Relaxed crystal structures

Cs2RhCl4F2 (I4/mmm), relaxed in r2SCAN+rVV10:
{"group": "I4/mmm", "cell": {"a": 6.841, "c": 10.243}, "sites": [["Cs", "4d", 0, 0.5, 0.25], ["Rh", "2a", 0, 0, 0], ["Cl", "8h", 0.2402, 0.2402, 0], ["F", "4e", 0, 0, 0.1877]]}

Cs2MoO2F4 (I4/mmm), relaxed in r2SCAN+rVV10:
{"group": "I4/mmm", "cell": {"a": 6.141, "c": 9.638}, "sites": [["Cs", "4d", 0, 0.5, 0.25], ["Mo", "2a", 0, 0, 0], ["F", "8h", 0.2218, 0.2218, 0], ["O", "4e", 0, 0, 0.1859]]}

Cs2MoO2F4 (Imm2), relaxed in r2SCAN+rVV10:
{"group": "Imm2", "cell": {"a": 6.415, "b": 8.678, "c": 6.545}, "sites": [["Cs", "4d", 0, 0.2464, 0.5], ["Mo", "2a", 0, 0, 0.0203], ["O", "4c", 0.2084, 0, 0.1866], ["F", "4c", 0.2009, 0, 0.78], ["F", "4d", 0, 0.2202, 0.9786]]}

CsOsO3F3 (R3), relaxed in r2SCAN+rVV10:
{"group": "R3", "cell": {"a": 7.61, "c": 8.014}, "sites": [["Cs", "3a", 0, 0, 0.5], ["Os", "3a", 0, 0, -0.001], ["O", "9b", 0.1762, 0.217, 0.0943], ["F", "9b", 0.8325, 0.7956, 0.8314]]}

CsPO2F2 (I41md), relaxed in r2SCAN+rVV10:
{"group": "I4_1md", "cell": {"a": 5.577, "c": 14.147}, "sites": [["Cs", "4a", 0, 0, 0], ["P", "4a", 0, 0, 0.4821], ["O", "8b", 0, 0.2342, 0.4343], ["F", "8b", 0, 0.2872, 0.8069]]}

KPO2F2 (I41), relaxed in r2SCAN+rVV10:
{"group": "I4_1", "cell": {"a": 5.303, "c": 12.592}, "sites": [["K", "4a", 0, 0, 0.5], ["P", "4a", 0, 0, 0.022], ["O", "8b", 0.2237, 0.1018, 0.0762], ["F", "8b", 0.0909, 0.7944, 0.9387]]}

CsMoO2F3 (Imm2), relaxed in r2SCAN+rVV10:
{"group": "Imm2", "cell": {"a": 4.087, "b": 8.513, "c": 6.927}, "sites": [["Cs", "2b", 0.5, 0, 0.5], ["Mo", "2a", 0, 0, 0.0083], ["O", "4d", 0, 0.1542, 0.1645], ["F", "4d", 0, 0.1449, 0.7832], ["F", "2b", 0.5, 0, 0.9784]]}

CsRuO3F3 (R3), relaxed in r2SCAN+rVV10:
{"group": "R3", "cell": {"a": 7.517, "c": 8.057}, "sites": [["Cs", "3a", 0, 0, 0.5], ["Ru", "3a", 0, 0, -0.0085], ["O", "9b", 0.1824, 0.2175, 0.0816], ["F", "9b", 0.8253, 0.7942, 0.8239]]}

CsVOF3 (P4mm), relaxed in r2SCAN+rVV10:
{"group": "P4mm", "cell": {"a": 3.901, "c": 6.459}, "sites": [["Cs", "1b", 0.5, 0.5, 0.51], ["V", "1a", 0, 0, -0.0063], ["O", "1a", 0, 0, 0.2437], ["F", "1a", 0, 0, 0.6905], ["F", "2c", 0.5, 0, 0.9571]]}

CsP2N3F2 (P31m), relaxed in r2SCAN+rVV10:
{"group": "P31m", "cell": {"a": 5.055, "c": 5.508}, "sites": [["Cs", "1a", 0, 0, 0.539], ["P", "2b", "1/3", "2/3", 0.0344], ["F", "2b", "1/3", "2/3", 0.33], ["N", "3c", 0.4067, 0, -0.0381]]}

CsOsO3F3 (P-1), relaxed in r2SCAN+rVV10:
{"group": "P-1", "cell": {"a": 6.759, "b": 7.675, "c": 5.193, "alpha": 89.35, "beta": 97.46, "gamma": 89.36}, "sites": [["Cs", "2i", 0.7896, 0.2555, 0.4845], ["Os", "2i", 0.282, 0.2487, 0.0135], ["O", "2i", 0.498, 0.1807, 0.9069], ["O", "2i", 0.351, 0.4438, 0.148], ["O", "2i", 0.2793, 0.121, 0.2827], ["F", "2i", 0.0029, 0.3124, 0.0262], ["F", "2i", 0.1407, 0.0669, 0.8043], ["F", "2i", 0.2121, 0.3703, 0.6764]]}

CsOsO3F3 (R-3m), relaxed in r2SCAN+rVV10:
{"group": "R-3m", "cell": {"a": 6.042, "c": 27.776}, "sites": [["Cs", "6c", 0, 0, 0.367], ["Os", "6c", 0, 0, 0.0997], ["O", "18h", 0.1463, 0.8537, 0.1261], ["F", "18h", 0.8623, 0.1377, 0.0507]]}
